Relaxed structures from a DFT study of interstitial H at the coincidence interface of Al-terminated θ-CuAl2(001) with TiN(001)

They can include metastable forms and reference structures, such as a clean host or a free molecule. Learned potentials proposed many of the starting structures, and made any amorphous part.

A periodic cell (Al48Cu24HN32Ti32), relaxed in r2SCAN with the first 28 atoms held:
137
Lattice="6.0007 6.0007 0 -6.0007 6.0007 0 0 0 23.5933" pbc="T T T"
N 0.002 0.001 19.098
Ti 1.493 1.511 19.114
N -2.999 3.001 19.098
N 0.002 3.002 19.076
N 3.002 3.002 19.098
Ti -4.49 4.511 19.114
Ti -1.49 4.492 19.114
Ti 1.511 4.511 19.114
N -2.999 6.002 19.076
N 0.002 6.002 19.098
N 3.002 6.002 19.076
Ti -1.508 7.493 19.114
Ti 1.493 7.511 19.114
Ti 4.493 7.493 19.114
N 0.002 9.002 19.076
Ti -1.49 10.494 19.114
Cu 0.002 0.001 21.013
Cu -2.999 3.001 21.013
Cu 3.002 3.002 21.013
Cu 0.002 6.002 21.013
Al 0.997 2.007 22.212
Al -0.994 3.996 22.212
Al -3.994 5.007 22.212
Al 2.007 5.007 22.212
Al -2.004 6.997 22.212
Al 3.997 6.997 22.212
Al 0.997 8.007 22.212
Al -0.994 9.998 22.212
Al -0.958 2.039 1.03
Al 0.957 3.96 1.028
Al -2.042 5.04 1.028
Al 3.959 5.042 1.029
Al -3.958 6.965 1.03
Al 2.042 6.964 1.029
Al -0.957 8.041 1.031
Al 0.958 9.96 1.028
Cu -3 2.999 2.245
Cu 3 3.003 2.245
Cu 0.001 5.999 2.245
Cu 6 5.999 2.244
Al 0.965 2.031 3.437
Al -0.968 3.967 3.437
Al -3.964 5.034 3.435
Al 2.035 5.034 3.438
Al -2.039 6.964 3.431
Al 3.963 6.964 3.433
Al 0.962 8.033 3.435
Al -0.965 9.966 3.436
Cu -0.003 6.001 4.658
Cu -3 8.999 4.657
Cu 2.997 8.998 4.658
Cu -0.002 11.998 4.657
Al -0.962 2.038 5.855
Al 0.958 3.96 5.854
Al -2.047 5.039 5.858
Al 3.96 5.034 5.857
Al -3.954 6.953 5.855
Al 2.037 6.96 5.858
Al -0.964 8.037 5.863
Al 0.959 9.962 5.863
Cu -0.003 6.003 7.087
Cu -2.997 8.998 7.086
Cu 2.993 8.998 7.087
Cu -0.003 11.995 7.086
Al 0.943 2.052 8.18
Al -0.946 3.943 8.191
Al -3.944 5.059 8.236
Al 2.056 5.056 8.202
Al -2.067 6.935 8.234
Al 3.934 6.935 8.2
Al 0.938 8.056 8.216
Al -0.945 9.942 8.217
Cu -0.004 0.005 9.587
Cu 2.985 2.993 9.587
Cu -0.008 5.989 9.588
Cu 3.003 8.997 9.588
Al -1.098 7.909 10.634
Al 1.082 10.088 10.632
Al 4.258 4.733 10.742
Al 1.722 7.268 10.745
Al -1.383 1.623 10.786
Al 1.365 4.37 10.784
Al -1.625 4.615 10.757
Al -4.441 7.431 10.767
H -2.994 5.985 10.964
N -1.501 1.508 12.745
N -1.515 4.508 12.708
N 1.485 4.493 12.744
N 4.482 4.511 12.727
N -4.499 7.492 12.715
N -1.495 7.512 12.654
N 1.506 7.488 12.729
N 1.481 10.487 12.653
Ti -3.007 6 12.844
Ti -0.03 6.036 12.826
Ti -2.967 8.976 12.827
Ti 2.957 9.023 12.827
Ti 0.017 11.961 12.826
Ti -0.008 3 12.859
Ti 2.994 5.999 12.869
Ti -0.007 9.001 12.881
Ti -1.499 1.506 14.865
Ti 1.489 1.505 14.853
N -0.004 2.999 14.896
N 2.997 2.999 14.886
Ti -1.499 4.494 14.855
Ti 1.489 4.495 14.865
Ti 4.48 4.516 14.867
N -3.005 6.001 14.9
N -0.004 6.001 14.885
N 2.996 6 14.907
N 5.998 6 14.885
Ti -1.499 7.505 14.857
Ti 1.511 7.484 14.869
N -0.004 9 14.913
N 2.997 9.002 14.885
Ti 1.491 10.496 14.857
N 1.498 1.502 17.031
Ti -3.007 3.009 17.002
Ti 0 3.001 16.994
N -4.499 4.503 17.032
N -1.501 4.501 17.031
N 1.501 4.502 17.034
Ti -5.993 5.995 17.002
Ti -3 6 16.991
Ti -0.01 6.006 17.002
Ti 3 6 16.999
N -1.503 7.499 17.032
N 1.497 7.503 17.035
N 4.498 7.499 17.035
Ti -2.996 8.992 17.002
Ti 0.001 9.001 16.997
N -1.499 10.5 17.036
Cu 0 0.002 23.429
Cu -3.001 3.003 23.429
Cu 3.001 3.003 23.429
Cu 0 6.002 23.429

A periodic cell (Al48Cu24HN32Ti32), relaxed in r2SCAN with the first 28 atoms held:
137
Lattice="6.0007 6.0007 0 -6.0007 6.0007 0 0 0 23.5933" pbc="T T T"
N 0.002 0.001 19.098
Ti 1.493 1.511 19.114
N -2.999 3.001 19.098
N 0.002 3.002 19.076
N 3.002 3.002 19.098
Ti -4.49 4.511 19.114
Ti -1.49 4.492 19.114
Ti 1.511 4.511 19.114
N -2.999 6.002 19.076
N 0.002 6.002 19.098
N 3.002 6.002 19.076
Ti -1.508 7.493 19.114
Ti 1.493 7.511 19.114
Ti 4.493 7.493 19.114
N 0.002 9.002 19.076
Ti -1.49 10.494 19.114
Cu 0.002 0.001 21.013
Cu -2.999 3.001 21.013
Cu 3.002 3.002 21.013
Cu 0.002 6.002 21.013
Al 0.997 2.007 22.212
Al -0.994 3.996 22.212
Al -3.994 5.007 22.212
Al 2.007 5.007 22.212
Al -2.004 6.997 22.212
Al 3.997 6.997 22.212
Al 0.997 8.007 22.212
Al -0.994 9.998 22.212
Al -0.955 2.041 1.016
Al 0.954 3.957 1.014
Al -2.045 5.046 1.013
Al 3.957 5.045 1.009
Al -3.956 6.962 1.013
Al 2.044 6.962 1.009
Al -0.955 8.042 1.014
Al 0.954 9.957 1.011
Cu -3 3.001 2.221
Cu 3 3.002 2.22
Cu 0 6 2.221
Cu 6 6 2.22
Al 0.961 2.036 3.406
Al -0.964 3.965 3.409
Al -3.962 5.038 3.411
Al 2.037 5.037 3.409
Al -2.042 6.962 3.407
Al 3.96 6.963 3.405
Al 0.965 8.032 3.402
Al -0.969 9.97 3.404
Cu 2.994 3.002 4.622
Cu 0.001 5.997 4.623
Cu 5.994 6.006 4.622
Cu 3.001 8.996 4.622
Al -0.965 2.039 5.827
Al 0.956 3.963 5.825
Al -2.045 5.038 5.806
Al 3.955 5.039 5.827
Al -3.961 6.958 5.805
Al 2.04 6.957 5.828
Al -0.954 8.052 5.779
Al 0.946 9.952 5.778
Cu 0.006 0.006 7.053
Cu -2.998 3.01 7.053
Cu 2.99 2.989 7.053
Cu -0.016 5.995 7.053
Al 0.916 2.077 8.155
Al -0.927 3.924 8.159
Al -4.087 4.917 8.159
Al 2.049 5.054 8.159
Al 3.936 6.94 8.158
Al -1.93 7.075 8.155
Al 0.939 8.056 8.153
Al -0.949 9.945 8.156
H -3.013 6.002 8.812
Cu 2.991 3.002 9.571
Cu -0.003 5.998 9.571
Cu 5.985 5.996 9.572
Cu 2.991 8.99 9.571
Al -1.46 1.547 10.777
Al 1.442 4.45 10.777
Al -1.549 4.538 10.779
Al 4.421 4.568 10.778
Al 1.543 7.445 10.781
Al -4.49 7.478 10.78
Al -1.439 7.568 10.784
Al 1.42 10.426 10.783
N 1.495 1.497 12.744
N -1.509 4.501 12.743
N 1.492 4.5 12.744
N 4.492 4.502 12.747
N -1.507 7.502 12.741
N 1.495 7.498 12.748
N 4.493 7.502 12.744
N 1.492 10.501 12.741
Ti -0.008 3.001 12.85
Ti -3.008 6 12.847
Ti 2.995 3.001 12.854
Ti -0.006 5.999 12.854
Ti 2.993 6 12.854
Ti 5.993 5.999 12.854
Ti -0.008 9.001 12.851
Ti 2.995 8.999 12.854
Ti 1.495 1.499 14.875
N -0.004 3 14.897
N 2.997 3 14.897
Ti -1.506 4.501 14.874
Ti 1.494 4.5 14.877
Ti 4.494 4.501 14.877
N -3.005 6 14.892
N -0.004 6.001 14.897
N 2.996 6 14.899
N 5.997 6 14.897
Ti -1.504 7.502 14.874
Ti 1.496 7.499 14.877
Ti 4.496 7.502 14.876
N -0.004 9 14.897
N 2.996 9.001 14.898
Ti 1.494 10.5 14.874
Ti -0.001 0 17.006
N 1.497 1.503 17.038
Ti 0 3 17.004
Ti 2.999 3 17.006
N -4.5 4.503 17.038
N -1.5 4.5 17.038
N 1.501 4.502 17.039
Ti -3 6 17.003
Ti -0.001 6.001 17.006
Ti 3.001 6 17.003
N -1.503 7.499 17.038
N 1.497 7.504 17.039
N 4.498 7.5 17.039
Ti 0 9.001 17.005
Ti 2.999 9.001 17.007
N -1.5 10.5 17.039
Cu 0.001 0.002 23.417
Cu -3 3.003 23.418
Cu 3 3.003 23.418
Cu 0 6.002 23.417

A periodic cell (Al48Cu24HN32Ti32), relaxed in r2SCAN with the first 28 atoms held:
137
Lattice="6.0007 6.0007 0 -6.0007 6.0007 0 0 0 23.5933" pbc="T T T"
N 0.002 0.001 19.098
Ti 1.493 1.511 19.114
N -2.999 3.001 19.098
N 0.002 3.002 19.076
N 3.002 3.002 19.098
Ti -4.49 4.511 19.114
Ti -1.49 4.492 19.114
Ti 1.511 4.511 19.114
N -2.999 6.002 19.076
N 0.002 6.002 19.098
N 3.002 6.002 19.076
Ti -1.508 7.493 19.114
Ti 1.493 7.511 19.114
Ti 4.493 7.493 19.114
N 0.002 9.002 19.076
Ti -1.49 10.494 19.114
Cu 0.002 0.001 21.013
Cu -2.999 3.001 21.013
Cu 3.002 3.002 21.013
Cu 0.002 6.002 21.013
Al 0.997 2.007 22.212
Al -0.994 3.996 22.212
Al -3.994 5.007 22.212
Al 2.007 5.007 22.212
Al -2.004 6.997 22.212
Al 3.997 6.997 22.212
Al 0.997 8.007 22.212
Al -0.994 9.998 22.212
Al -0.953 2.031 1.018
Al 0.96 3.945 1.012
Al -2.04 5.031 1.018
Al 3.959 5.032 1.02
Al -3.955 6.952 1.014
Al 2.048 6.953 1.01
Al -0.953 8.031 1.02
Al 0.959 9.947 1.011
Cu 0.009 5.982 2.221
Cu -2.996 8.985 2.227
Cu 3.003 8.984 2.226
Cu 0.006 11.984 2.222
Al 0.971 2.01 3.418
Al -0.957 3.942 3.406
Al -3.959 5.013 3.414
Al 2.047 5.008 3.416
Al -2.032 6.94 3.405
Al 3.966 6.942 3.409
Al 0.968 8.013 3.415
Al -0.959 9.943 3.413
Cu 0.011 5.971 4.62
Cu -2.991 8.966 4.64
Cu 3.006 8.973 4.634
Cu -0.001 11.972 4.624
Al -0.956 2.01 5.826
Al 0.97 3.922 5.822
Al -2.03 5.005 5.815
Al 3.965 4.988 5.838
Al -3.948 6.914 5.815
Al 2.056 6.928 5.825
Al -0.945 8.011 5.823
Al 0.961 9.93 5.826
Cu 0.026 5.963 7.035
Cu -0.004 11.955 7.044
Cu -2.993 8.942 7.081
Cu 3 8.972 7.062
Al 0.904 2.024 8.086
Al 2.06 5.018 8.147
Al -2.022 6.858 8.116
Al 3.933 6.899 8.148
Al -0.948 3.926 8.151
Al -3.945 5.04 8.162
Al 0.941 8.027 8.165
Al -0.937 9.9 8.174
Cu 0.015 5.964 9.558
Cu 5.967 5.974 9.558
Cu -3.026 8.94 9.602
Cu 2.995 8.979 9.562
H -3.007 7.374 10.252
Al -1.198 7.705 10.717
Al 1.247 1.622 10.781
Al -1.558 4.54 10.757
Al 1.458 4.458 10.797
Al 4.41 4.56 10.784
Al 1.593 7.411 10.784
Al 4.475 7.5 10.794
Al 1.393 10.396 10.753
N 1.504 1.505 12.714
N -1.511 4.508 12.724
N -1.516 7.514 12.681
N 1.491 10.509 12.719
N 1.488 4.505 12.759
N 4.492 4.505 12.753
Ti -3.005 6.01 12.84
Ti -0.021 6.011 12.85
N 1.5 7.5 12.756
N 4.485 7.505 12.761
Ti -3.011 3.014 12.856
Ti -0.026 3.017 12.854
Ti 3.002 3.004 12.876
Ti 2.991 6.001 12.859
Ti 0.002 9.006 12.855
Ti -0.003 11.997 12.854
N -0.004 0.004 14.898
Ti 1.486 1.508 14.87
N -0.006 3.002 14.903
N 2.995 3.005 14.901
Ti -1.503 4.5 14.867
Ti 1.493 4.507 14.88
Ti 4.493 4.512 14.879
N -3.005 6.002 14.872
N -0.006 6.006 14.894
N 2.995 6.004 14.907
Ti -1.501 7.51 14.862
Ti 1.501 7.498 14.878
Ti 4.494 7.502 14.877
N -0.004 9.003 14.904
N 2.994 9.005 14.898
Ti 1.489 10.502 14.866
N 1.497 1.504 17.035
Ti -3.003 3.008 17.006
Ti 0.001 3.002 17.005
N -4.499 4.504 17.035
N -1.501 4.501 17.035
N 1.5 4.505 17.04
N 4.501 4.501 17.04
Ti -5.997 6 17.005
Ti -3 6.002 16.997
Ti -0.007 6.003 17.005
Ti 2.999 6.001 17.008
N -1.503 7.5 17.034
N 1.495 7.505 17.039
N 4.498 7.501 17.039
Ti -3 8.997 16.999
Ti -0.001 9.001 17.004
Cu -2.997 2.999 23.419
Cu 0.001 5.997 23.419
Cu -2.997 8.999 23.42
Cu 0 11.997 23.42

A periodic cell (Al48Cu24HN32Ti32), relaxed in r2SCAN with the first 28 atoms held:
137
Lattice="6.0007 6.0007 0 -6.0007 6.0007 0 0 0 23.5933" pbc="T T T"
N 0.002 0.001 19.098
Ti 1.493 1.511 19.114
N -2.999 3.001 19.098
N 0.002 3.002 19.076
N 3.002 3.002 19.098
Ti -4.49 4.511 19.114
Ti -1.49 4.492 19.114
Ti 1.511 4.511 19.114
N -2.999 6.002 19.076
N 0.002 6.002 19.098
N 3.002 6.002 19.076
Ti -1.508 7.493 19.114
Ti 1.493 7.511 19.114
Ti 4.493 7.493 19.114
N 0.002 9.002 19.076
Ti -1.49 10.494 19.114
Cu 0.002 0.001 21.013
Cu -2.999 3.001 21.013
Cu 3.002 3.002 21.013
Cu 0.002 6.002 21.013
Al 0.997 2.007 22.212
Al -0.994 3.996 22.212
Al -3.994 5.007 22.212
Al 2.007 5.007 22.212
Al -2.004 6.997 22.212
Al 3.997 6.997 22.212
Al 0.997 8.007 22.212
Al -0.994 9.998 22.212
Al -0.967 2.039 1.02
Al 0.945 3.954 1.01
Al -2.055 5.039 1.012
Al 3.946 5.04 1.012
Al -3.967 6.961 1.017
Al 2.034 6.96 1.018
Al -0.968 8.039 1.018
Al 0.945 9.956 1.014
Cu 2.982 3 2.227
Cu -0.017 5.992 2.22
Cu 5.984 5.995 2.222
Cu 2.983 9 2.228
Al 0.94 2.029 3.41
Al -0.991 3.957 3.415
Al -3.988 5.029 3.42
Al 2.015 5.03 3.418
Al -2.063 6.959 3.404
Al 3.938 6.96 3.407
Al 0.939 8.028 3.408
Al -0.988 9.962 3.414
Cu 2.971 2.991 4.635
Cu -0.032 5.989 4.619
Cu 5.969 6 4.623
Cu 2.965 8.989 4.64
Al -1.011 2.032 5.839
Al 0.922 3.944 5.825
Al -2.08 5.023 5.822
Al 3.927 5.03 5.826
Al 2.009 6.945 5.821
Al -3.993 6.957 5.825
Al -0.994 8.03 5.816
Al 0.911 9.948 5.814
Cu -0.042 5.973 7.035
Cu 5.95 6.001 7.043
Cu 2.969 2.998 7.062
Cu 2.941 8.99 7.081
Al -0.983 3.939 8.148
Al -3.981 5.092 8.086
Al -2.084 6.942 8.148
Al 0.858 8.016 8.116
Al 0.898 2.059 8.15
Al 2.022 5.054 8.167
Al 3.889 6.929 8.171
Al -0.963 9.942 8.164
Cu 2.974 2.994 9.562
Cu -0.042 5.977 9.559
Cu 5.968 6.022 9.557
Cu 2.938 9.015 9.6
H 1.371 8.994 10.237
Al 1.697 7.191 10.717
Al 1.491 1.516 10.794
Al -1.45 1.576 10.786
Al 1.401 4.394 10.783
Al -1.552 4.538 10.795
Al 4.386 4.602 10.753
Al -4.388 4.739 10.781
Al -1.474 7.541 10.76
N 4.503 4.502 12.719
N -1.497 7.506 12.724
N 1.507 7.511 12.681
N 1.5 10.491 12.714
N -1.501 1.502 12.753
N 1.498 1.508 12.763
N -1.501 4.507 12.76
N 1.495 4.494 12.754
Ti 0.006 6.014 12.849
Ti 0.005 8.999 12.841
Ti -0.005 3.004 12.86
Ti -2.99 6.018 12.855
Ti 3.001 5.992 12.853
Ti 5.994 5.997 12.855
Ti -2.992 9.005 12.855
Ti 3.004 8.996 12.877
Ti -1.494 1.501 14.879
Ti 1.497 1.504 14.88
N -2.998 3.002 14.901
N 0 3.002 14.907
N 3.001 3.002 14.898
Ti -4.498 4.508 14.87
Ti -1.495 4.504 14.88
Ti 1.496 4.498 14.877
Ti 4.496 4.506 14.867
N -5.999 6.001 14.898
N -3.001 6.003 14.903
N 0.003 6.003 14.895
N 3 6.001 14.903
Ti -1.503 7.501 14.867
Ti 1.505 7.496 14.862
N -0.001 9.001 14.871
N 1.499 1.503 17.04
Ti 0.002 3.002 17.009
N -4.499 4.503 17.036
N -1.498 4.501 17.04
N 1.503 4.505 17.038
Ti -2.999 5.999 17.004
Ti 0 6.007 17.006
Ti 3 6.002 17.005
N -1.501 7.501 17.035
N 1.498 7.503 17.034
N 4.5 7.5 17.04
Ti -2.994 9.001 17.007
Ti 0.004 9.001 16.997
Ti 2.997 9.001 17
N -1.498 10.5 17.036
Ti 0 11.997 17.005
Cu 2.996 3 23.419
Cu -0.004 6.001 23.419
Cu 5.996 6.003 23.419
Cu 2.995 9.001 23.42

A periodic cell (Al48Cu24HN32Ti32), relaxed in r2SCAN with the first 28 atoms held:
137
Lattice="6.0007 6.0007 0 -6.0007 6.0007 0 0 0 23.5933" pbc="T T T"
N 0.002 0.001 19.098
Ti 1.493 1.511 19.114
N -2.999 3.001 19.098
N 0.002 3.002 19.076
N 3.002 3.002 19.098
Ti -4.49 4.511 19.114
Ti -1.49 4.492 19.114
Ti 1.511 4.511 19.114
N -2.999 6.002 19.076
N 0.002 6.002 19.098
N 3.002 6.002 19.076
Ti -1.508 7.493 19.114
Ti 1.493 7.511 19.114
Ti 4.493 7.493 19.114
N 0.002 9.002 19.076
Ti -1.49 10.494 19.114
Cu 0.002 0.001 21.013
Cu -2.999 3.001 21.013
Cu 3.002 3.002 21.013
Cu 0.002 6.002 21.013
Al 0.997 2.007 22.212
Al -0.994 3.996 22.212
Al -3.994 5.007 22.212
Al 2.007 5.007 22.212
Al -2.004 6.997 22.212
Al 3.997 6.997 22.212
Al 0.997 8.007 22.212
Al -0.994 9.998 22.212
Al -0.963 2.04 1.02
Al 0.944 3.956 1.006
Al -2.05 5.043 1.006
Al 3.951 5.043 1.012
Al -3.967 6.957 1.018
Al 2.036 6.961 1.013
Al -0.964 8.04 1.014
Al 0.943 9.959 1.014
Cu 2.984 2.999 2.216
Cu -0.01 5.998 2.216
Cu 5.984 5.998 2.228
Cu 2.985 9.006 2.219
Al 0.94 2.027 3.414
Al -0.98 3.965 3.402
Al -3.989 5.041 3.418
Al 2.023 5.035 3.402
Al -2.062 6.956 3.389
Al 3.947 6.967 3.41
Al 0.942 8.038 3.398
Al -0.981 9.965 3.411
Cu 2.974 2.992 4.613
Cu -0.018 5.995 4.617
Cu 5.971 5.997 4.647
Cu 2.98 9.005 4.616
Al -0.986 2.045 5.836
Al 0.927 3.95 5.818
Al 3.913 5.032 5.8
Al -2.064 5.057 5.812
Al -3.997 6.962 5.834
Al 2.012 6.975 5.8
Al -0.985 8.023 5.79
Al 0.925 9.96 5.829
Cu 2.971 3 7.039
Cu -3.031 3.054 7.028
Cu -0.018 5.998 7.044
Cu 5.953 5.991 7.086
Al 2.036 5.06 8.149
Al 3.787 7.044 8.13
Al -0.93 9.718 8.106
Al 0.941 2.074 8.169
Al -0.953 3.945 8.15
Al -3.932 5.076 8.166
Al -2.072 6.933 8.151
Al 0.993 8.004 8.172
H 4.995 5.583 8.414
Cu -3 3.004 9.575
Cu 3.012 3.021 9.559
Cu -5.947 6.021 9.643
Cu -0.009 5.993 9.568
Al -1.447 1.567 10.778
Al 1.452 4.454 10.776
Al 4.485 4.515 10.785
Al -1.558 4.558 10.775
Al 1.548 7.441 10.784
Al -4.432 7.489 10.786
Al -1.452 7.548 10.776
Al 1.454 10.425 10.784
N -1.499 1.501 12.742
N 1.501 1.501 12.745
N -1.503 4.502 12.743
N 1.5 4.501 12.743
N 4.5 4.502 12.747
N -1.5 7.502 12.745
N 1.499 7.499 12.749
N 1.498 10.5 12.744
Ti -0.002 3.005 12.849
Ti -3 6.001 12.849
Ti 3 6.001 12.848
Ti -2.998 2.998 12.856
Ti 3.004 3.004 12.859
Ti -0.002 5.998 12.858
Ti 5.998 6.001 12.851
Ti -0.001 8.995 12.852
N 0.001 0.001 14.896
Ti -1.5 1.502 14.875
Ti 1.501 1.5 14.875
N -3 3 14.899
N 0 3 14.896
N 3 3.001 14.9
Ti -4.501 4.5 14.875
Ti -1.503 4.501 14.876
Ti 1.498 4.5 14.876
Ti 4.5 4.5 14.876
N -3.001 6.001 14.896
N 0 6.001 14.899
N 3 6.001 14.895
Ti -1.501 7.501 14.876
Ti 1.5 7.501 14.877
N 0 9 14.898
Ti 0.001 0 17.006
N 1.498 1.503 17.038
Ti -3 3 17.006
Ti 0.001 3 17.005
Ti 3 3.001 17.007
N -4.499 4.503 17.038
N -1.498 4.5 17.038
N 1.502 4.503 17.038
Ti -2.999 6 17.004
Ti 0.001 6 17.007
Ti 3.003 6 17.004
N -1.502 7.5 17.039
N 1.499 7.504 17.039
N 4.499 7.499 17.038
Ti 0.001 9.002 17.005
N -1.498 10.501 17.038
Cu -0.004 0.003 23.419
Cu 2.996 3.001 23.417
Cu -0.003 6.003 23.414
Cu 2.995 9.001 23.418

A periodic cell (Al48Cu24HN32Ti32), relaxed in r2SCAN with the first 28 atoms held:
137
Lattice="6.0007 6.0007 0 -6.0007 6.0007 0 0 0 23.5933" pbc="T T T"
N 0.002 0.001 19.098
Ti 1.493 1.511 19.114
N -2.999 3.001 19.098
N 0.002 3.002 19.076
N 3.002 3.002 19.098
Ti -4.49 4.511 19.114
Ti -1.49 4.492 19.114
Ti 1.511 4.511 19.114
N -2.999 6.002 19.076
N 0.002 6.002 19.098
N 3.002 6.002 19.076
Ti -1.508 7.493 19.114
Ti 1.493 7.511 19.114
Ti 4.493 7.493 19.114
N 0.002 9.002 19.076
Ti -1.49 10.494 19.114
Cu 0.002 0.001 21.013
Cu -2.999 3.001 21.013
Cu 3.002 3.002 21.013
Cu 0.002 6.002 21.013
Al 0.997 2.007 22.212
Al -0.994 3.996 22.212
Al -3.994 5.007 22.212
Al 2.007 5.007 22.212
Al -2.004 6.997 22.212
Al 3.997 6.997 22.212
Al 0.997 8.007 22.212
Al -0.994 9.998 22.212
Al -0.949 2.048 1.012
Al 0.961 3.963 1.021
Al -2.035 5.05 1.017
Al 3.964 5.051 1.017
Al -3.951 6.972 1.017
Al 2.052 6.97 1.017
Al -0.949 8.05 1.014
Al 0.962 9.964 1.021
Cu 0.012 0.012 2.227
Cu -2.988 3.012 2.227
Cu 3.012 3.012 2.23
Cu 0.011 6.012 2.23
Al 0.979 2.05 3.416
Al -0.95 3.985 3.418
Al 2.049 5.048 3.413
Al -3.943 5.057 3.404
Al -2.019 6.984 3.42
Al 3.981 6.984 3.408
Al 0.975 8.053 3.412
Al -0.948 9.98 3.415
Cu 0.02 0.02 4.629
Cu -2.982 3.022 4.629
Cu 3.017 3.017 4.635
Cu 0.018 6.02 4.636
Al -0.927 2.075 5.825
Al 0.987 3.991 5.844
Al -2.015 5.069 5.836
Al 3.968 5.07 5.8
Al -3.929 6.987 5.836
Al 2.073 6.971 5.802
Al -0.954 8.049 5.845
Al 0.982 9.988 5.811
Cu 0.032 0.049 7.047
Cu -2.955 3.034 7.048
Cu 0.024 6.036 7.067
Cu -2.967 9.029 7.067
Al 1.033 8.084 8.085
Al -0.915 10.037 8.083
Al 0.985 2.097 8.177
Al -0.905 3.989 8.181
Al -3.91 5.093 8.151
Al 2.077 5.08 8.188
Al 3.958 6.962 8.172
Al -2.06 6.945 8.26
Cu 0.015 0.051 9.546
Cu -2.952 3.021 9.547
Cu -0.003 6.043 9.587
Cu -2.965 9.002 9.588
Al -0.58 8.428 10.094
Al 1.354 4.361 10.741
Al 4.238 4.817 10.702
Al 1.807 7.251 10.704
Al 1.448 10.454 10.732
Al -1.337 1.67 10.761
Al -1.597 4.624 10.777
Al -4.407 7.431 10.782
H -1.772 7.236 11.771
N -1.493 1.514 12.744
N -1.511 4.517 12.744
N 1.492 4.5 12.728
N 4.489 4.512 12.699
N -4.489 7.495 12.746
N -1.508 7.501 12.748
N 1.504 7.496 12.7
N 1.475 10.484 12.709
Ti 2.971 3.067 12.847
Ti 0.06 5.975 12.846
Ti 5.974 6.002 12.845
Ti 0.023 9.03 12.812
Ti 2.998 8.98 12.844
Ti -0.006 3.002 12.858
Ti -3.083 5.924 12.888
Ti 3.003 6.01 12.872
Ti -1.496 1.509 14.882
N -0.003 3.002 14.903
N 2.998 2.998 14.891
Ti -1.508 4.52 14.871
Ti 1.491 4.495 14.868
N -3.012 5.993 14.908
N -0.006 6.002 14.89
N 2.999 6.002 14.91
N 5.993 5.999 14.893
Ti -4.486 7.498 14.872
Ti -1.517 7.49 14.897
Ti 1.479 7.499 14.865
N -0.016 8.989 14.882
N 2.996 8.997 14.893
Ti -1.507 10.485 14.864
Ti 1.484 10.489 14.87
N 1.494 1.502 17.038
Ti -0.005 2.995 17.005
Ti 2.999 3.006 17.003
N -1.501 4.497 17.038
N 1.502 4.503 17.039
N 4.5 4.5 17.034
Ti -3.006 5.993 17
Ti 0.004 6 17.004
Ti 3.005 6.005 17
Ti 5.991 6.001 17.005
N -1.504 7.498 17.03
N 1.497 7.503 17.034
N 4.498 7.499 17.039
Ti 0.001 9.002 16.996
Ti 3 8.992 17.005
N 1.497 10.499 17.035
Cu 0.004 0.004 23.421
Cu -2.997 3.007 23.42
Cu 3.002 3.007 23.423
Cu 0.004 6.005 23.423
